Relaxed point defects in CsSmP2S6 (P21)

Each is one defect in a periodic cell, named by the atoms that it adds and removes. Nearby atoms may have rearranged, and its site needn't be the most stable one. Unless it was free, the lattice is the bulk crystal's, which may come from another functional.

Sm in place of one S atom (Cs6P12S35Sm7, charge -3), loosely relaxed in r2SCAN:
60
Lattice="6.6086 7.404 -0.4612 5.5503 0 10.658 13.2171 -7.404 -0.9224" pbc="T T T"
Sm 15.07 1.375 -1.038
S 7.484 -3.33 -0.485
Sm 5.087 -1.734 -0.32
S 5.792 1.13 -0.28
Sm 4.79 5.323 -0.254
Sm 8.449 2.279 -0.151
Sm 1.813 1.755 -0.076
S 7.502 4.907 -0.124
S 16.213 -0.747 0.674
P 12.037 -5.874 0.914
S 10.505 -4.556 0.897
P 12.059 1.597 0.96
S 10.918 3.323 0.97
S 13.778 -5.17 1.611
S 19.219 -1.583 1.551
S 11.355 -1.547 1.56
S 3.188 -0.579 1.634
P 5.445 1.809 1.605
S 3.859 3.103 1.636
P 17.871 -0.128 1.741
S 13.9 1.976 1.666
P 10.575 0.297 2.076
S 6.316 -1.29 2.362
S 7.122 2.518 2.434
P 4.808 -0.012 2.722
S 17.54 0.566 3.553
Cs 14.276 -0.631 3.942
S 11.084 0.626 4.05
Cs 17.732 -3.39 4.332
Cs 20.978 0.042 4.309
Cs 10.98 -3.097 4.474
S 4.503 0.426 4.632
Cs 11.62 3.965 4.695
S 14.195 -3.892 5.171
S 15.373 2.397 5.338
Cs 7.937 0.305 5.441
S 8.11 3.997 5.784
S 16.636 -1.424 6.907
P 14.486 3.718 6.896
S 19.183 1.601 6.97
P 13.858 -4.265 7.104
Sm 16.025 1.002 7.566
P 19.855 -2.033 7.673
S 13.222 2.219 7.658
P 7.636 3.612 7.689
S 11.862 -1.398 7.754
S 11.589 5.991 7.827
S 21.554 -0.833 7.927
S 6.255 2.15 7.886
S 15.609 -4.768 8.093
P 13.537 -2.434 8.342
P 13.412 5.355 8.51
S 15.891 3.59 8.569
S 9.246 3.05 8.851
S 8.26 -0.491 8.995
S 19.36 -2.9 9.525
Sm 16.355 -2.24 9.468
S 17.888 -6.717 9.737
S 14.76 -0.078 9.741
S 17.946 0.668 9.783

Sm in place of one S atom (Cs6P12S35Sm7, charge +2, atomic moments summing to 0.6 μB), relaxed in r2SCAN:
60
Lattice="6.6086 7.404 -0.4612 5.5503 0 10.658 13.2171 -7.404 -0.9224" pbc="T T T"
S 7.561 -2.912 -0.486
S 7.581 4.427 -0.409
Sm 4.715 -2.149 -0.283
S 16.726 -3.796 0.244
Sm 14.659 -2.167 0.22
S 16.483 -0.218 0.529
P 12.185 -5.67 0.722
S 10.597 -4.383 0.778
P 12.144 1.446 0.817
S 10.646 2.819 0.818
S 9.551 -0.64 1.015
S 13.978 -4.836 1.192
S 19.382 -1.437 1.396
P 5.596 1.445 1.51
S 13.887 2.118 1.498
S 3.032 -0.648 1.556
P 18.179 0.103 1.717
S 12.458 -1.808 1.825
P 11.245 -0.162 2.055
S 7.399 2.07 2.08
S 5.996 -1.776 2.321
P 4.727 -0.266 2.657
S 17.855 0.688 3.552
Cs 17.558 -3.527 3.886
S 11.078 0.364 3.933
Cs 10.823 -3.312 4.547
S 4.461 0.286 4.53
Cs 10.843 3.917 4.543
Cs 21.151 0.307 4.592
Cs 14.513 0.412 4.792
S 14.242 -3.215 5.176
Cs 7.837 0.257 5.309
S 14.257 4.101 5.274
S 7.58 4.26 5.779
S 19.234 2.149 6.934
P 13.968 -3.811 7.033
P 14.041 3.514 7.144
S 17.94 -1.675 7.188
S 12.645 2.115 7.458
P 7.447 3.572 7.623
S 11.368 -1.532 7.713
S 11.592 5.936 7.681
S 6.219 2.017 7.937
S 15.672 -4.36 8.055
P 19.597 -2.391 8.059
S 14.634 -0.682 8.203
S 15.715 2.97 8.206
P 13.173 -2.124 8.278
S 21.101 -0.918 8.355
P 13.324 5.233 8.365
S 9.221 3.147 8.519
S 8.272 -0.836 8.764
Sm 20.575 1.729 9.48
S 18.034 -6.621 9.612
Sm 16.529 -2.113 9.666
S 17.987 0.445 9.691
Sm 13.923 1.624 10.011
S 11.136 0.746 10.234
Sm 10.463 5.455 10.304
Sm 7.747 1.54 10.377

Sm in place of one S atom (Cs6P12S35Sm7, charge +4, atomic moments summing to 0.6 μB), loosely relaxed in r2SCAN:
60
Lattice="6.6086 7.404 -0.4612 5.5503 0 10.658 13.2171 -7.404 -0.9224" pbc="T T T"
Sm 18.02 -2.069 -1.149
S 14.283 -2.955 -0.984
Sm 15.165 1.534 -0.936
S 7.396 -3.183 -0.41
Sm 8.394 1.658 -0.363
S 5.647 0.711 -0.319
S 7.547 4.499 -0.156
Sm 4.624 -2.079 -0.093
S 16.295 -0.538 0.656
P 12.24 -5.808 0.819
S 10.767 -4.331 0.801
S 9.865 -0.781 0.9
P 12.19 1.418 1.009
S 10.712 2.758 1.258
S 12.999 -1.742 1.464
P 5.491 1.57 1.536
S 4.07 3.057 1.514
S 13.922 -5.105 1.7
S 19.203 -1.432 1.672
S 2.89 -0.49 1.693
P 17.945 0.087 1.677
S 14.011 1.838 1.7
P 11.523 -0.482 2.042
S 7.28 2.109 2.24
S 5.789 -1.613 2.431
P 4.57 -0.048 2.773
Cs 8.597 -2.771 3.121
Sm 12.184 -3.594 3.347
S 17.647 1.17 3.378
S 11.344 -0.748 4.038
Cs 17.607 -3.518 4.194
Cs 21.054 -0.029 4.313
S 4.442 0.461 4.666
Cs 11.153 3.974 4.82
Cs 14.668 0.531 5.198
Cs 7.933 0.365 5.497
S 7.85 4.001 5.666
S 14.593 4.151 5.664
S 13.024 -4.467 5.864
P 14.225 -3.367 7.025
S 18.283 -1.437 7.12
P 14.152 3.568 7.489
P 7.627 3.574 7.573
S 12.759 2.153 7.701
P 20.046 -2.102 7.831
S 11.392 -1.494 7.876
S 21.476 -0.625 7.877
S 11.585 5.919 7.882
S 15.651 -4.363 8.049
S 6.274 2.157 7.977
P 13.147 -2.099 8.517
S 14.663 -0.716 8.556
S 15.785 3.021 8.597
S 9.328 3.141 8.65
P 13.322 5.287 8.619
S 8.231 -0.745 8.95
Sm 17.087 -2.085 9.611
S 18.075 -6.658 9.693
S 17.986 0.72 9.733
Sm 7.702 1.678 10.462

P in place of one Cs atom (Cs5P13S36Sm6, charge +2), loosely relaxed in r2SCAN:
60
Lattice="6.6086 7.404 -0.4612 5.5503 0 10.658 13.2171 -7.404 -0.9224" pbc="T T T"
S 12.496 -6.777 -0.855
S 14.196 -3.056 -0.835
Sm 11.384 -2.066 -0.736
Sm 8.498 1.585 -0.587
S 7.499 -2.916 -0.36
S 7.444 4.414 -0.448
P 12.203 -5.901 0.945
P 12.081 1.547 0.916
S 10.729 -4.547 1.025
S 10.598 2.966 0.957
S 16.917 -1.153 1.086
S 9.619 -0.667 1.088
S 2.884 -0.68 1.155
P 5.433 1.536 1.31
S 3.997 2.978 1.271
S 14.065 -5.163 1.649
S 13.881 2.16 1.551
S 12.665 -1.583 1.824
S 20.248 -1.014 1.916
P 18.333 -0.086 1.977
S 7.166 2.108 2.082
P 11.298 -0.154 2.152
P 4.367 -0.141 2.392
S 5.719 -1.545 2.613
P 14.487 -6.666 3.284
S 18.03 0.647 3.75
S 11.038 0.387 4.032
Cs 17.589 -3.335 4.108
S 3.42 0.528 4.204
Cs 11.007 -3.265 4.571
Cs 10.868 3.812 4.676
Cs 14.534 0.345 4.768
Cs 7.671 0.228 5.188
S 14.317 4.084 5.277
S 14.402 -3.173 5.351
S 7.677 4.483 5.75
S 19.358 2.169 7.004
P 14.05 3.514 7.146
P 14.117 -3.803 7.193
S 18.123 -1.493 7.354
S 12.733 2.05 7.476
P 7.472 3.715 7.533
S 11.527 5.956 7.647
S 11.535 -1.492 7.72
S 6.165 2.207 7.802
P 19.898 -2.116 7.993
S 21.371 -0.679 8.056
S 15.735 3.029 8.224
S 15.76 -4.306 8.333
P 13.262 5.236 8.335
P 13.305 -2.111 8.412
S 14.804 -0.719 8.386
S 9.209 3.116 8.49
S 8.186 -0.81 8.657
Sm 20.493 1.747 9.553
S 17.814 0.727 9.703
Sm 10.272 5.227 10.124
Sm 10.288 -2.175 10.215
S 11.25 0.641 10.156
Sm 7.552 1.626 10.249

P in place of one Cs atom (Cs5P13S36Sm6, charge +4), loosely relaxed in r2SCAN:
60
Lattice="6.6086 7.404 -0.4612 5.5503 0 10.658 13.2171 -7.404 -0.9224" pbc="T T T"
Sm 15.079 1.574 -0.995
S 14.264 -2.994 -0.865
Sm 11.545 -2.012 -0.691
Sm 8.454 1.674 -0.475
S 7.482 4.458 -0.425
S 7.431 -2.925 -0.231
Sm 4.553 -2.189 -0.249
P 12.209 -5.827 0.89
S 10.736 -4.444 0.939
S 16.764 -0.955 0.884
S 9.688 -0.647 1.045
P 12.128 1.564 0.959
S 10.61 2.943 1.06
S 2.79 -0.561 1.197
S 4.001 3.044 1.235
P 5.401 1.577 1.355
S 13.93 2.194 1.577
S 14.044 -5.13 1.665
S 12.742 -1.552 1.844
S 20.096 -0.997 1.865
P 18.216 0.002 1.881
S 7.135 2.139 2.137
P 11.339 -0.148 2.171
P 4.28 -0.071 2.449
S 5.593 -1.523 2.643
P 14.378 -6.672 3.281
S 17.862 0.69 3.661
Cs 17.723 -3.266 3.879
S 11.028 0.354 4.046
S 3.305 0.548 4.26
Cs 11.021 -3.258 4.522
Cs 14.511 0.28 4.767
Cs 10.891 3.768 4.753
Cs 7.625 0.177 5.185
S 14.526 -3.491 5.269
S 14.386 3.988 5.319
S 7.705 4.575 5.708
P 14.381 -4.431 6.937
S 19.357 2.094 7.036
P 14.101 3.472 7.194
S 18.103 -1.486 7.338
P 7.485 3.752 7.46
S 12.779 2.016 7.569
S 11.584 5.957 7.616
S 6.183 2.239 7.727
S 11.477 -1.536 7.789
P 19.908 -2.097 7.933
S 21.373 -0.645 7.947
S 15.842 -4.547 8.266
S 14.765 -0.894 8.332
S 15.772 3.01 8.321
P 13.301 5.23 8.33
S 9.224 3.162 8.427
S 8.23 -0.822 8.661
P 13.096 -1.806 8.8
S 17.892 0.764 9.731
S 18.064 -6.704 9.755
Sm 10.288 5.263 10.061
S 11.241 0.618 10.227
Sm 7.571 1.679 10.179

P in place of one Cs atom (Cs5P13S36Sm6, charge -2), loosely relaxed in r2SCAN:
60
Lattice="6.6086 7.404 -0.4612 5.5503 0 10.658 13.2171 -7.404 -0.9224" pbc="T T T"
S 14.057 -2.993 -0.875
Sm 11.328 -2.07 -0.758
S 7.491 -2.987 -0.402
S 7.503 4.464 -0.447
Sm 4.771 -1.945 -0.242
Sm 1.837 1.639 -0.118
S 16.191 -0.614 0.534
P 12.083 -5.878 0.912
S 10.58 -4.461 0.934
P 12.101 1.579 0.898
S 10.634 3.004 0.928
S 9.598 -0.593 1.038
P 5.507 1.522 1.248
S 19.154 -1.668 1.334
S 4.009 2.961 1.289
S 3.012 -0.539 1.522
S 13.829 -5.216 1.584
S 13.883 2.178 1.561
P 17.869 -0.184 1.662
S 12.585 -1.566 1.885
S 7.274 2.216 1.926
P 11.252 -0.093 2.129
S 6.077 -1.508 2.307
P 4.702 -0.036 2.672
S 17.597 0.343 3.535
S 10.945 0.506 3.99
Cs 17.467 -3.746 4.051
P 15.355 -6.904 4.399
Cs 11.131 -3.573 4.499
Cs 10.862 4.1 4.466
Cs 14.362 0.393 4.791
S 4.036 0.147 4.926
Cs 7.602 0.385 5.192
S 14.433 4.249 5.271
S 14.395 -3.011 5.377
S 7.64 4.177 5.754
S 19.429 2.127 6.919
S 19.298 -5.298 7.019
P 14.146 3.662 7.142
P 14.122 -3.784 7.166
S 18.045 -1.515 7.285
S 12.813 2.189 7.393
P 7.406 3.57 7.603
S 11.509 -1.542 7.695
S 11.525 5.925 7.675
P 19.832 -2.141 7.922
S 21.327 -0.75 7.866
S 15.799 3.163 8.247
S 15.777 -4.291 8.27
P 13.271 -2.143 8.404
S 14.748 -0.708 8.388
P 13.29 5.319 8.37
S 9.097 3.077 8.671
S 8.173 -0.677 8.803
Sm 23.466 -2.076 9.4
Sm 20.648 1.626 9.558
S 17.851 -6.707 9.707
S 17.873 0.723 9.705
S 11.345 0.748 9.992
Sm 14.028 1.689 10.022

P in place of one Cs atom (Cs5P13S36Sm6, charge -4), loosely relaxed in r2SCAN:
60
Lattice="6.6086 7.404 -0.4612 5.5503 0 10.658 13.2171 -7.404 -0.9224" pbc="T T T"
Sm 15.304 1.756 -1.02
S 14.017 -3.055 -0.821
Sm 11.224 -2.148 -0.65
S 7.32 -2.959 -0.505
S 16.506 -0.443 0.594
S 10.258 -4.089 0.858
P 12.091 1.639 0.867
S 10.574 3.039 0.852
P 12.939 -5.942 1.094
S 9.55 -0.49 1.088
P 5.422 1.582 1.211
S 3.93 2.969 1.245
S 19.283 -1.892 1.297
S 2.983 -0.57 1.366
P 18.33 -0.127 1.614
S 13.824 2.326 1.565
S 7.197 2.233 1.904
S 12.58 -1.432 1.954
S 5.96 -1.477 2.242
P 11.218 0.023 2.151
P 4.608 0.039 2.57
S 14.451 -5.708 2.962
S 17.923 0.208 3.539
Cs 17.43 -3.614 3.974
P 21.382 0.326 3.96
S 10.905 0.662 4.008
Cs 11.192 -3.762 4.2
Cs 10.807 4.297 4.432
Cs 14.532 0.44 4.574
S 16.681 -6.963 5.016
Cs 7.335 0.329 5.168
S 14.478 4.141 5.163
S 14.336 -2.905 5.321
S 7.6 4.14 5.754
S 19.428 2.146 6.83
S 19.239 -5.281 6.993
P 14.179 3.553 7.039
P 14.08 -3.744 7.096
S 18.061 -1.544 7.311
S 12.834 2.095 7.288
S 11.564 5.786 7.527
S 11.448 -1.46 7.583
P 7.391 3.559 7.625
S 21.324 -0.788 7.938
P 19.824 -2.167 7.986
S 15.775 -4.228 8.129
S 15.83 3.036 8.13
P 13.318 5.218 8.239
P 13.186 -2.116 8.333
S 14.706 -0.726 8.383
S 8.151 -0.732 8.637
S 9.074 3.026 8.647
Sm 23.547 -1.998 9.377
S 17.896 -6.81 9.711
S 17.919 0.745 9.73
S 11.302 0.736 10.016
Sm 14.037 1.648 9.988
S 13.124 4.404 10.101
Sm 10.246 -1.996 10.269
Sm 7.245 1.532 10.478

P in place of one Cs atom (Cs5P13S36Sm6, charge +1, atomic moments summing to 0.6 μB), loosely relaxed in r2SCAN:
60
Lattice="6.6086 7.404 -0.4612 5.5503 0 10.658 13.2171 -7.404 -0.9224" pbc="T T T"
S 12.455 -6.783 -0.869
S 14.203 -2.972 -0.859
Sm 11.393 -2.073 -0.746
S 7.471 4.446 -0.454
S 7.517 -2.951 -0.373
P 12.213 -5.853 0.929
S 16.778 -1.048 0.929
P 12.109 1.549 0.906
S 10.64 2.98 0.946
S 10.685 -4.522 0.975
S 9.628 -0.648 1.055
S 2.962 -0.581 1.239
P 5.521 1.551 1.29
S 4.086 3.013 1.286
S 14.003 -5.119 1.557
S 13.909 2.141 1.553
S 12.652 -1.579 1.843
P 18.217 -0.054 1.915
S 20.055 -1.104 1.959
S 7.269 2.143 2.031
P 11.291 -0.139 2.138
S 5.835 -1.55 2.504
P 4.491 -0.083 2.488
P 21.021 0.477 3.113
S 17.784 0.603 3.695
Cs 17.565 -3.419 4.01
S 10.994 0.417 4.011
Cs 11.052 -3.32 4.546
S 3.162 0.101 4.598
Cs 10.912 3.872 4.611
Cs 14.438 0.327 4.795
Cs 7.628 0.288 5.194
S 14.425 -3.173 5.35
S 14.369 4.146 5.274
S 7.673 4.338 5.724
S 19.399 2.144 6.997
P 14.104 3.573 7.144
P 14.139 -3.815 7.187
S 18.116 -1.49 7.307
S 12.783 2.106 7.453
P 7.452 3.666 7.548
S 11.554 5.959 7.62
S 11.55 -1.506 7.718
P 19.901 -2.097 7.941
S 21.392 -0.683 7.944
S 6.128 2.189 7.864
S 15.782 3.091 8.229
S 15.786 -4.312 8.318
P 13.294 5.28 8.34
P 13.316 -2.131 8.41
S 14.813 -0.731 8.38
S 9.176 3.095 8.539
S 8.193 -0.742 8.713
Sm 20.566 1.698 9.56
S 17.85 0.721 9.698
Sm 14.089 1.619 10.046
S 11.333 0.681 10.116
Sm 10.278 5.249 10.108
Sm 10.319 -2.09 10.28
Sm 7.482 1.681 10.384

P in place of one Cs atom (Cs5P13S36Sm6, charge -1, atomic moments summing to 0.5 μB), loosely relaxed in r2SCAN:
60
Lattice="6.6086 7.404 -0.4612 5.5503 0 10.658 13.2171 -7.404 -0.9224" pbc="T T T"
S 14.091 -2.986 -0.869
Sm 11.344 -2.07 -0.761
S 7.499 -2.991 -0.409
S 7.526 4.459 -0.439
Sm 4.767 -1.994 -0.267
Sm 1.855 1.655 -0.122
S 16.217 -0.619 0.546
P 12.1 -5.856 0.907
S 10.6 -4.45 0.939
P 12.105 1.572 0.895
S 10.636 3.004 0.92
S 9.598 -0.596 1.02
S 19.197 -1.635 1.312
P 5.53 1.573 1.278
S 4.031 2.981 1.331
S 3.031 -0.536 1.55
S 13.855 -5.196 1.578
S 13.882 2.179 1.563
P 17.893 -0.163 1.654
S 12.581 -1.563 1.885
S 7.297 2.234 1.954
P 11.244 -0.095 2.127
S 6.054 -1.52 2.295
P 4.735 0.002 2.624
P 21.475 0.041 3.525
S 17.637 0.352 3.535
Cs 17.584 -3.453 4.039
S 10.914 0.506 3.982
Cs 11.103 -3.542 4.517
Cs 10.935 4.084 4.464
Cs 14.351 0.363 4.777
S 3.531 0.297 5.25
Cs 7.537 0.344 5.173
S 14.421 -3.103 5.346
S 14.417 4.233 5.275
S 7.731 4.173 5.77
S 19.429 2.115 6.93
P 14.14 3.645 7.145
P 14.128 -3.804 7.164
S 18.087 -1.513 7.285
S 12.805 2.178 7.412
P 7.463 3.581 7.624
S 11.517 -1.516 7.712
S 11.546 5.932 7.684
P 19.873 -2.132 7.929
S 21.358 -0.733 7.871
S 6.127 2.119 7.924
S 15.807 3.14 8.229
S 15.784 -4.303 8.273
P 13.282 -2.146 8.397
S 14.766 -0.721 8.372
P 13.309 5.314 8.376
S 9.142 3.084 8.703
S 8.191 -0.683 8.811
Sm 23.498 -2.05 9.39
Sm 20.647 1.631 9.566
S 17.882 -6.686 9.704
S 17.875 0.723 9.7
Sm 14.066 1.676 10.018
S 11.337 0.738 10.076

P in place of one Sm atom (Cs6P13S36Sm5, charge +2), relaxed in r2SCAN:
60
Lattice="6.6086 7.404 -0.4612 5.5503 0 10.658 13.2171 -7.404 -0.9224" pbc="T T T"
S 14.013 -3.219 -0.716
Sm 11.311 -2.178 -0.728
S 7.735 4.5 -0.455
S 7.458 -3.114 -0.424
Sm 4.615 -2.082 -0.289
S 16.091 -0.927 0.202
P 12.132 -5.842 0.733
S 10.667 -4.491 0.852
S 9.702 -0.52 0.907
P 12.125 1.817 1.05
S 10.509 3.066 0.995
S 19.279 -1.649 1.339
P 17.967 -0.174 1.427
P 5.505 1.541 1.362
S 4.025 2.95 1.41
S 2.991 -0.634 1.537
S 13.889 -5.364 1.555
S 12.708 -1.434 1.713
S 13.816 2.427 1.793
S 7.278 2.202 2.002
P 11.332 -0.025 2.057
S 6.019 -1.602 2.268
P 4.693 -0.139 2.584
S 17.229 0.268 3.179
S 10.967 0.448 3.932
Cs 17.66 -3.449 4.15
Cs 10.876 -3.345 4.206
Cs 20.88 0.403 4.201
S 4.383 0.419 4.452
Cs 11.009 4.006 4.486
Cs 14.243 0.272 4.884
Cs 7.761 0.292 5.216
S 14.401 4.096 5.24
S 14.201 -3.441 5.26
S 7.851 4.495 5.949
P 14.132 3.558 7.113
P 14.221 -3.816 7.188
S 19.367 2.129 7.171
S 18.284 -1.366 7.46
S 12.727 2.169 7.464
S 11.483 -1.59 7.67
P 7.597 3.683 7.716
S 11.571 5.859 7.667
S 6.239 2.236 7.887
S 15.899 -4.306 8.118
P 19.897 -2.219 8.228
S 15.793 3.027 8.196
P 13.243 -2.168 8.338
P 13.371 5.283 8.299
S 14.728 -0.786 8.398
S 8.235 -0.7 8.691
S 9.245 3.072 8.743
S 21.445 -0.674 8.775
P 19.846 2.082 9.28
S 17.973 -6.757 9.587
S 17.925 1.16 9.699
Sm 13.988 1.678 10.036
S 11.258 0.691 10.158
Sm 10.571 5.159 10.305
Sm 7.518 1.537 10.508

P in place of one Sm atom (Cs6P13S36Sm5, charge -2), loosely relaxed in r2SCAN:
60
Lattice="6.6086 7.404 -0.4612 5.5503 0 10.658 13.2171 -7.404 -0.9224" pbc="T T T"
Sm 17.96 -2.118 -1.187
S 14.077 -3.021 -0.862
S 7.341 -2.763 -0.455
S 7.495 4.375 -0.475
Sm 1.894 1.641 -0.108
S 10.559 -4.463 0.686
S 16.354 -0.79 0.774
P 12.301 -5.959 0.955
P 11.898 1.645 0.979
S 10.395 3.066 1.012
S 9.449 -0.733 1.114
P 5.532 1.541 1.33
S 4.047 2.959 1.4
S 19.43 -1.676 1.453
S 2.989 -0.606 1.465
S 14.045 -5.273 1.666
P 18.045 -0.25 1.717
S 13.583 2.273 1.736
S 12.549 -1.499 1.78
S 7.296 2.148 2.013
P 11.12 -0.118 2.129
S 5.953 -1.606 2.335
P 4.654 -0.114 2.554
S 17.789 0.427 3.575
Cs 17.605 -3.362 3.99
S 10.883 0.32 4.053
Cs 11.055 -3.423 4.414
S 4.339 0.508 4.409
Cs 21.072 0.268 4.532
Cs 11.016 3.892 4.48
Cs 14.39 0.372 4.632
S 14.387 4.217 5.244
S 14.445 -3.088 5.321
Cs 7.672 0.312 5.273
S 7.756 4.088 5.77
S 19.248 2.221 6.803
P 13.942 -3.735 7.134
P 14.101 3.617 7.112
S 18.173 -1.503 7.255
S 12.799 2.122 7.363
S 11.433 -1.375 7.583
P 7.455 3.525 7.651
S 11.466 5.858 7.683
P 19.933 -2.165 7.947
S 21.439 -0.847 7.927
S 6.105 2.074 7.929
S 15.774 -4.244 8.145
S 15.792 3.138 8.155
S 14.741 -0.715 8.278
P 13.152 -2.039 8.358
P 13.245 5.26 8.354
S 9.152 3.011 8.695
S 8.112 -0.717 8.79
S 18.023 -6.82 9.772
S 17.412 0.865 9.752
P 14.988 -5.312 9.88
Sm 16.877 -1.952 9.865
Sm 14.19 1.569 9.991
S 11.305 0.718 10.136
Sm 10.251 -2.039 10.295

P in place of one Sm atom (Cs6P13S36Sm5, charge -4), loosely relaxed in r2SCAN:
60
Lattice="6.6086 7.404 -0.4612 5.5503 0 10.658 13.2171 -7.404 -0.9224" pbc="T T T"
Sm 18.097 -1.934 -1.244
S 12.598 -6.695 -0.759
S 13.903 -2.978 -0.839
Sm 11.11 -2.294 -0.669
S 7.616 4.406 -0.479
Sm 1.904 1.829 -0.048
S 16.428 -0.82 0.782
P 11.894 1.564 0.892
S 10.476 3.07 0.953
P 12.27 -5.866 1.09
S 10.774 -4.536 1.174
S 9.385 -0.744 1.191
P 5.614 1.582 1.333
S 4.167 3.019 1.403
S 19.527 -1.624 1.493
S 3.078 -0.561 1.476
S 13.639 2.126 1.564
S 14.065 -5.215 1.745
P 18.093 -0.251 1.766
S 12.49 -1.502 1.86
S 7.394 2.165 2.002
P 11.089 -0.112 2.141
S 6.045 -1.595 2.318
P 4.748 -0.094 2.542
S 17.778 0.33 3.65
Cs 17.488 -3.332 3.965
S 10.864 0.476 4.038
S 4.46 0.505 4.415
Cs 10.954 -3.41 4.465
Cs 21.109 0.386 4.462
Cs 10.933 4.042 4.514
Cs 14.391 0.449 4.621
S 14.206 -2.916 5.023
S 14.348 4.306 5.236
Cs 7.742 0.47 5.416
S 7.631 4.265 5.833
S 19.185 2.269 6.583
P 20.524 -3.601 6.841
P 13.947 -3.703 6.876
P 14.174 3.667 7.111
S 17.525 -2.065 7.306
S 12.839 2.197 7.367
S 11.351 -1.345 7.651
S 22.16 -0.443 7.651
S 11.672 6.004 7.695
P 19.475 -1.894 7.978
S 6.183 2.139 8.002
S 15.878 3.122 8.086
P 13.115 -2.133 8.234
S 14.663 -0.781 8.315
S 15.777 -4.698 8.429
P 13.405 5.317 8.37
P 21.338 1.173 8.708
S 8.262 -0.663 8.841
S 9.073 3.337 8.773
S 17.261 0.701 9.71
S 12.931 -3.03 10.044
Sm 14.266 1.552 9.959
S 11.376 0.74 10.139
Sm 10.358 -2.036 10.296

P in place of one Sm atom (Cs6P13S36Sm5, charge +1, atomic moments summing to 0.6 μB), loosely relaxed in r2SCAN:
60
Lattice="6.6086 7.404 -0.4612 5.5503 0 10.658 13.2171 -7.404 -0.9224" pbc="T T T"
S 14.159 -3.039 -0.836
Sm 11.415 -2.164 -0.783
S 7.422 -3.174 -0.441
S 7.554 4.455 -0.436
Sm 4.608 -2.073 -0.285
Sm 4.797 5.315 -0.298
S 16.304 -0.683 0.604
P 12.151 -5.857 0.863
S 10.731 -4.431 0.889
S 9.722 -0.563 0.883
P 12.12 1.776 1.008
S 10.511 3.04 0.977
P 5.498 1.549 1.34
S 19.308 -1.601 1.413
S 4.027 2.967 1.4
S 2.986 -0.617 1.536
S 13.939 -5.29 1.583
S 12.726 -1.454 1.718
P 17.964 -0.132 1.662
S 13.807 2.408 1.748
P 11.34 -0.053 2.042
S 7.278 2.166 1.999
S 6.019 -1.599 2.249
P 4.695 -0.131 2.569
S 17.659 0.478 3.523
S 10.997 0.439 3.92
Cs 17.621 -3.396 4.043
Cs 10.921 -3.314 4.259
Cs 21.048 0.242 4.388
S 4.432 0.435 4.442
Cs 11.032 4.006 4.484
Cs 14.394 0.284 4.775
S 14.262 -3.435 5.286
Cs 7.794 0.346 5.275
S 14.414 4.16 5.28
S 7.79 4.178 5.778
S 19.297 2.124 7.131
P 14.095 3.582 7.138
P 14.168 -3.841 7.2
S 18.155 -1.516 7.323
S 12.745 2.129 7.414
P 7.522 3.585 7.641
S 11.451 -1.587 7.683
S 11.503 5.892 7.693
S 6.152 2.152 7.928
P 19.942 -2.147 7.987
S 21.391 -0.737 8.037
S 15.751 3.068 8.242
S 15.755 -4.375 8.276
P 13.211 -2.182 8.349
P 13.275 5.272 8.347
S 14.713 -0.819 8.388
S 9.191 3.065 8.702
S 8.165 -0.726 8.771
P 19.851 2.028 9.198
S 17.958 -6.728 9.688
S 17.91 1.071 9.681
Sm 13.963 1.667 10.034
S 11.244 0.694 10.14
Sm 7.47 1.606 10.513

P in place of one Sm atom (Cs6P13S36Sm5, charge -1, atomic moments summing to 0.5 μB), loosely relaxed in r2SCAN:
60
Lattice="6.6086 7.404 -0.4612 5.5503 0 10.658 13.2171 -7.404 -0.9224" pbc="T T T"
S 14.118 -2.992 -0.89
Sm 11.417 -1.872 -0.776
S 7.49 4.38 -0.467
S 7.409 -2.863 -0.414
Sm 4.717 -2.057 -0.325
Sm 4.73 5.276 -0.318
S 16.291 -0.735 0.666
S 10.645 -4.47 0.772
P 12.194 -5.982 0.872
P 11.893 1.657 0.994
S 10.395 3.075 1.039
S 9.487 -0.743 1.121
P 5.517 1.543 1.324
S 19.346 -1.624 1.39
S 4.022 2.96 1.372
S 2.979 -0.589 1.465
S 13.875 -5.204 1.578
P 17.942 -0.229 1.677
S 13.588 2.276 1.744
S 12.575 -1.486 1.803
S 7.277 2.165 2.003
P 11.137 -0.108 2.156
S 5.954 -1.598 2.331
P 4.648 -0.109 2.557
S 17.705 0.453 3.524
Cs 17.642 -3.372 3.963
S 10.887 0.332 4.075
Cs 21.022 0.248 4.437
S 4.337 0.506 4.412
Cs 11.063 -3.387 4.501
Cs 11.035 3.904 4.486
Cs 14.366 0.353 4.673
Cs 7.67 0.302 5.262
S 14.392 4.201 5.252
S 14.502 -3.17 5.371
S 7.773 4.094 5.74
S 19.299 2.144 6.866
P 14.11 3.608 7.12
P 13.965 -3.797 7.17
S 18.177 -1.486 7.244
S 12.814 2.11 7.391
P 7.474 3.544 7.62
S 11.481 -1.439 7.657
S 11.486 5.863 7.68
P 19.951 -2.141 7.914
S 21.461 -0.819 7.858
S 6.116 2.101 7.904
S 15.798 3.138 8.175
S 15.76 -4.266 8.29
S 14.769 -0.745 8.3
P 13.212 -2.089 8.41
P 13.26 5.256 8.36
S 9.16 3.008 8.67
S 8.134 -0.725 8.796
P 21.486 2.082 9.497
S 17.976 -6.782 9.68
S 17.434 0.895 9.753
Sm 14.201 1.577 10.006
S 11.31 0.7 10.138
Sm 7.449 1.643 10.497
